Relaxed surfaces of Nb2RuB2 (P4/mnc)

Miller indices refer to the conventional cell with roughly a = 5.9 Å, c = 6.8 Å. A slab's termination, or an adsorbate's site, needn't be the most stable one. Unless it was free, the lattice is the bulk crystal's, which may come from another functional.

A (101) slab (24 B, 24 Nb and 12 Ru atoms), relaxed in r2SCAN:
60
Lattice="5.8992 0 0 0 9.011 0 0 0 26.9284" pbc="T T F"
B 0.731 2.441 7.538
B 2.218 6.946 7.538
Nb 1.13 0.062 7.663
Nb 1.819 4.568 7.663
Ru 2.921 2.08 8.046
Ru 0.028 6.585 8.046
B 5.242 1.588 8.189
Nb 4.928 4.008 8.205
B 3.607 6.093 8.189
Nb 3.921 8.514 8.205
B 2.291 0.421 9.671
B 0.659 4.927 9.671
Nb 0.999 2.506 9.873
Nb 1.951 7.011 9.873
Ru 2.943 4.387 9.981
Ru 0.007 8.893 9.981
Nb 4.056 1.928 10.437
Nb 4.793 6.433 10.437
B 5.231 4.074 10.61
B 3.618 8.58 10.61
B 2.309 3.007 11.848
B 0.64 7.512 11.848
Nb 1.864 0.629 11.984
Nb 1.086 5.135 11.984
Ru 0.004 2.708 12.479
Ru 2.945 7.214 12.479
Nb 4.912 0.088 12.637
Nb 3.936 4.593 12.637
B 3.623 2.15 12.84
B 5.226 6.656 12.84
B 0.673 1.068 14.088
B 2.276 5.573 14.088
Nb 1.963 3.13 14.292
Nb 0.987 7.635 14.292
Ru 2.954 0.509 14.449
Ru 5.895 5.015 14.449
Nb 4.813 2.588 14.945
Nb 4.035 7.094 14.945
B 5.259 0.211 15.08
B 3.59 4.716 15.08
B 0.668 3.649 16.319
B 2.282 8.154 16.319
Nb 1.106 1.29 16.491
Nb 1.843 5.795 16.491
Ru 2.956 3.336 16.948
Ru 5.892 7.841 16.948
Nb 3.948 0.712 17.056
Nb 4.9 5.218 17.056
B 5.24 2.797 17.257
B 3.608 7.302 17.257
B 2.292 1.63 18.739
Nb 0.971 3.715 18.723
B 0.658 6.136 18.739
Nb 1.978 8.22 18.723
Ru 5.871 1.138 18.882
Ru 2.978 5.643 18.882
Nb 4.08 3.155 19.265
Nb 4.769 7.661 19.265
B 3.681 0.777 19.39
B 5.168 5.283 19.39

A (212) slab (40 B, 40 Nb and 20 Ru atoms), relaxed in r2SCAN:
100
Lattice="9.011 0 0 -3.862 12.6129 0 0 0 24.9662" pbc="T T F"
Ru -1.985 11.86 7.487
Nb 4.594 11.049 8.012
Nb 2.051 4.683 8.102
B -0.28 5.041 8.079
B 2.232 11.352 8.067
B 4.98 2.004 8.213
Nb 6.596 3.81 8.342
B -1.456 8.281 8.253
Nb 0.118 10.137 8.321
Ru -0.007 2.774 8.376
Ru 2.618 9.124 8.439
Nb 2.586 1.671 8.475
B 4.113 3.47 8.544
Nb 5.173 7.942 8.453
B -2.338 9.782 8.454
B 0.405 0.524 8.593
Nb 0.636 7.204 8.639
Nb 7.001 0.85 8.738
B 2.981 6.811 8.684
Ru 0.625 12.589 9.138
Ru -1.85 6.308 9.31
Nb 4.577 5.465 9.826
Nb -1.904 11.725 10.02
B 2.169 5.891 10.059
B 4.728 12.205 10.08
B 7.528 2.76 10.223
B 1.037 9.06 10.201
Ru 5.041 9.819 10.272
Nb 0.11 4.6 10.365
Nb 2.603 10.982 10.38
Nb 5.162 2.416 10.504
Ru 2.733 3.6 10.526
Nb -1.373 8.851 10.54
B 6.646 4.339 10.63
B 0.214 10.633 10.647
Nb 0.675 1.69 10.71
B 5.572 7.559 10.743
B 3.035 1.256 10.759
Nb 3.154 7.935 10.804
Ru 0.509 7.075 11.307
Ru 7.223 0.833 11.533
Nb 0.729 12.569 12.015
B 2.15 0.353 12.116
Nb -1.9 6.223 12.105
B 4.709 6.644 12.096
B 3.65 9.837 12.237
B 1.075 3.553 12.257
Ru 5.016 4.305 12.36
Nb 2.588 5.504 12.427
Nb 5.237 11.659 12.408
Nb 1.273 9.474 12.539
Nb 7.635 3.318 12.558
Ru -1.155 10.673 12.606
B 0.211 5.141 12.729
B 2.786 11.424 12.71
B 5.573 2.012 12.85
B -0.848 8.334 12.871
Nb 5.761 8.754 12.861
Nb 3.132 2.408 12.951
Ru 0.5 1.531 13.433
Ru 3.352 7.903 13.659
B 4.688 1.109 14.207
Nb 0.708 7.043 14.162
B -1.711 7.419 14.223
Nb 7.048 0.675 14.257
B 3.647 4.345 14.319
B -2.785 10.638 14.337
Nb 5.234 6.127 14.426
Ru 1.129 11.378 14.44
Nb -1.301 12.562 14.462
Nb 1.258 3.995 14.587
Nb 3.751 10.378 14.601
Ru -1.179 5.158 14.694
B -3.667 12.217 14.744
B 2.824 5.918 14.765
B 8.145 2.773 14.886
Nb 5.765 3.253 14.946
B 1.692 9.087 14.907
Nb -0.716 9.513 15.141
Ru 5.712 8.669 15.656
Ru 3.236 2.389 15.828
Nb 0.722 1.515 16.228
Nb 3.226 7.774 16.327
B 0.88 8.166 16.282
B 7.318 1.84 16.373
B -0.252 11.508 16.422
Nb 5.137 0.694 16.491
B 6.199 5.196 16.512
Ru 1.243 5.854 16.527
Nb -1.311 7.035 16.514
Nb 3.743 4.841 16.645
Nb -2.735 11.168 16.624
Ru 3.868 12.203 16.59
B 5.317 6.696 16.713
B 2.743 0.361 16.753
B 1.629 3.626 16.899
B 4.142 9.936 16.887
Nb 1.81 10.294 16.864
Nb -0.733 3.929 16.955
Ru 5.846 3.117 17.479

A (111) slab (24 B, 24 Nb and 12 Ru atoms), relaxed in r2SCAN with the first 23 atoms held:
60
Lattice="8.3427 0 0 4.1713 7.9873 0 0 0 25.0229" pbc="T T F"
Nb 6.173 3.949 10.518
B 10.428 5.683 10.947
Nb 11.904 7.668 10.967
B 6.257 1.578 11.13
Nb 8.953 7.58 11.111
Nb 2.17 3.312 11.559
Ru 8.343 4.914 11.825
B 1.15 1.089 11.928
B 3.021 1.089 11.928
Ru 4.171 5.251 12.031
Nb 6.341 6.854 12.297
B 6.257 0.6 12.726
Nb 4.782 2.585 12.745
Nb 7.732 2.497 12.889
B 6.257 4.482 12.909
Nb 10.344 6.216 13.338
Ru 4.171 7.819 13.604
B 3.021 3.993 13.707
B 9.493 3.993 13.707
Ru 4.171 0.168 13.81
Nb 2.001 1.771 14.076
B 6.257 3.505 14.505
Nb 7.732 5.49 14.524
B 2.076 0.011 7.523
Nb 3.501 1.952 7.581
Nb 8.984 1.908 7.666
B 2.072 3.627 7.748
Nb 6.244 5.626 8.108
B 5.362 3.236 8.406
B 7.143 3.251 8.427
Ru 4.219 7.266 8.439
Ru 8.263 7.358 8.512
Nb 6.295 1.077 8.783
Nb 8.937 4.764 9.069
Nb 3.552 4.711 9.174
B 2.08 2.79 9.277
B 10.414 6.677 9.297
Nb 2.038 0.419 9.832
Ru 4.195 2.055 10.091
B 7.178 6.138 10.181
B 5.331 6.166 10.208
Ru 8.342 2.354 10.282
Nb 4.788 5.42 14.632
B 6.248 7.394 14.694
Nb 6.322 1.118 15.027
B 9.506 6.921 15.441
B 11.342 6.901 15.405
Ru 4.146 2.873 15.6
Ru 8.351 3.01 15.709
Nb 10.428 4.631 15.84
Nb 0.581 0.363 16.326
B 6.26 6.428 16.338
Nb 3.572 0.343 16.415
B 2.06 2.215 16.357
Nb 6.231 3.968 16.794
Ru 8.381 5.835 17.042
B 5.413 1.731 17.134
Ru 4.119 5.822 17.056
B 7.113 1.76 17.163
Nb 10.455 7.584 17.491

A (110) slab (24 B, 24 Nb and 12 Ru atoms), relaxed in r2SCAN with the first 20 atoms held:
60
Lattice="6.8116 0 0 0 8.3427 0 0 0 26.7542" pbc="T T F"
Nb 3.406 6.173 11.561
Nb 0 6.341 11.561
Ru 1.9 0 12.172
Ru 4.911 0 12.172
Ru 1.505 4.171 12.172
Ru 5.306 4.171 12.172
Nb 0 2.001 12.782
Nb 3.406 2.17 12.782
B 1.703 6.257 13.322
B 5.109 6.257 13.322
Nb 3.406 4.782 14.173
Nb 0 7.732 14.173
B 1.703 1.15 14.257
B 5.109 1.15 14.257
B 1.703 3.021 14.257
B 5.109 3.021 14.257
Nb 0 4.782 14.342
Nb 3.406 7.732 14.342
B 1.703 6.257 15.193
B 5.109 6.257 15.193
Nb 0 2.021 7.491
Nb 3.406 2.151 7.491
Ru 1.742 0.106 8.075
Ru 5.07 0.106 8.075
Ru 1.664 4.065 8.075
Ru 5.147 4.065 8.075
Nb 3.406 6.213 8.572
Nb 0 6.301 8.572
B 1.703 2.086 9.178
B 5.109 2.086 9.178
Nb 3.406 0.605 10.044
Nb 0 3.566 10.044
Nb 0 0.596 10.134
Nb 3.406 3.575 10.134
B 1.682 5.355 10.079
B 5.129 5.355 10.079
B 1.723 7.159 10.079
B 5.088 7.159 10.079
B 1.703 2.086 11.035
B 5.109 2.086 11.035
Nb 3.406 1.987 15.77
Nb 0 2.185 15.77
Ru 1.492 0.002 16.311
Ru 5.32 0.002 16.311
Ru 1.914 4.169 16.311
Ru 4.897 4.169 16.311
Nb 0 6.188 17.061
Nb 3.406 6.326 17.061
B 1.703 2.086 17.474
B 5.109 2.086 17.474
B 1.725 5.32 18.293
B 5.087 5.32 18.293
B 1.681 7.194 18.293
B 5.13 7.194 18.293
Nb 3.406 0.622 18.49
Nb 0 3.549 18.49
Nb 0 0.579 18.586
Nb 3.406 3.592 18.586
B 1.703 2.086 19.178
B 5.109 2.086 19.178

A (111) slab (48 B, 48 Nb and 24 Ru atoms), relaxed in r2SCAN:
120
Lattice="8.3427 0 0 0 15.9747 0 0 0 25.6348" pbc="T T F"
B 2.081 2.893 7.55
Nb 0.676 4.822 7.583
Nb 3.527 4.771 7.666
B 2.099 6.498 7.73
Nb 6.321 8.409 8.091
Nb 2.082 0.498 8.172
B 5.38 6.115 8.417
B 7.156 6.085 8.405
Ru 4.111 2.17 8.475
Ru 0.069 2.251 8.531
Ru 4.253 10.102 8.505
Ru 8.286 10.137 8.532
B 1.237 14.266 8.523
B 2.934 14.267 8.503
Nb 6.208 3.927 8.796
Nb 2.093 12.063 8.811
Nb 3.592 7.634 9.034
Nb 0.618 7.598 9.134
B 6.263 1.542 9.295
B 2.094 5.672 9.274
B 2.094 9.582 9.257
B 6.252 13.765 9.297
Nb 4.751 15.604 9.334
Nb 7.749 15.619 9.287
Nb 6.244 11.34 9.758
Nb 2.129 3.303 9.861
Ru 4.189 13.001 9.937
Ru 8.313 13.018 9.941
Ru 8.321 4.955 10.097
B 5.342 9.031 10.137
B 7.194 9.071 10.171
B 1.159 1.065 10.255
B 2.995 1.07 10.277
Ru 4.176 5.237 10.265
Nb 6.354 6.833 10.509
Nb 2.112 14.853 10.657
B 2.093 8.575 10.84
B 6.25 0.619 10.964
Nb 4.786 2.573 11.014
Nb 0.626 10.549 10.96
Nb 3.574 10.498 11.001
Nb 7.725 2.525 11.104
B 6.25 4.477 11.148
B 2.107 12.492 11.128
Nb 2.006 6.235 11.547
Nb 6.227 14.242 11.612
Ru 4.161 7.824 11.759
B 5.315 11.986 11.899
B 7.176 11.971 11.891
Ru 8.325 15.926 11.921
Ru 4.181 0.132 12.035
B 1.145 3.996 11.974
B 3.014 3.995 11.955
Ru 0.014 8.114 11.958
Nb 6.188 9.767 12.249
Nb 2.006 1.785 12.372
B 2.101 11.484 12.653
B 6.26 3.496 12.755
Nb 7.734 5.48 12.772
Nb 0.566 13.408 12.813
Nb 3.605 13.458 12.822
Nb 4.78 5.412 12.863
B 6.254 7.395 12.88
B 2.07 15.382 12.982
Nb 2.165 9.107 13.263
Nb 6.326 1.124 13.386
Ru 8.333 10.759 13.599
Ru 4.157 2.778 13.677
B 1.157 6.897 13.68
B 3.027 6.896 13.661
Ru 4.189 10.94 13.714
B 5.338 14.895 13.744
B 7.199 14.88 13.736
Ru 0.01 3.068 13.876
Nb 6.287 12.624 14.023
Nb 2.165 4.656 14.088
B 6.264 6.414 14.487
Nb 4.789 8.366 14.53
B 2.064 14.374 14.507
Nb 0.598 0.393 14.634
Nb 7.728 8.318 14.62
Nb 3.545 0.342 14.675
B 6.264 10.272 14.671
B 2.079 2.317 14.795
Nb 2.059 12.013 14.978
Nb 6.16 4.058 15.126
Ru 8.338 5.654 15.37
B 1.176 9.821 15.358
B 3.013 9.826 15.38
B 5.32 1.82 15.464
B 7.172 1.86 15.497
Ru 4.193 5.936 15.537
Ru 4.201 13.848 15.694
Ru 8.324 13.865 15.698
Nb 2.043 7.588 15.774
Nb 6.27 15.526 15.877
B 6.251 9.349 16.339
Nb 4.765 11.247 16.347
Nb 7.763 11.262 16.3
B 6.262 13.101 16.338
B 2.077 1.309 16.378
B 2.077 5.22 16.361
Nb 3.554 3.293 16.5
Nb 0.58 3.257 16.601
Nb 6.306 6.964 16.838
Nb 2.078 14.804 16.824
Ru 4.228 0.754 17.103
Ru 8.261 0.79 17.13
Ru 4.102 8.64 17.104
B 1.238 12.599 17.131
B 2.934 12.6 17.112
B 5.358 4.806 17.23
B 7.134 4.776 17.217
Ru 0.061 8.721 17.16
Nb 6.193 2.482 17.544
Nb 2.09 10.394 17.462
B 2.073 4.394 17.905
Nb 0.645 6.12 17.969
Nb 3.495 6.07 18.052
B 2.09 7.999 18.085
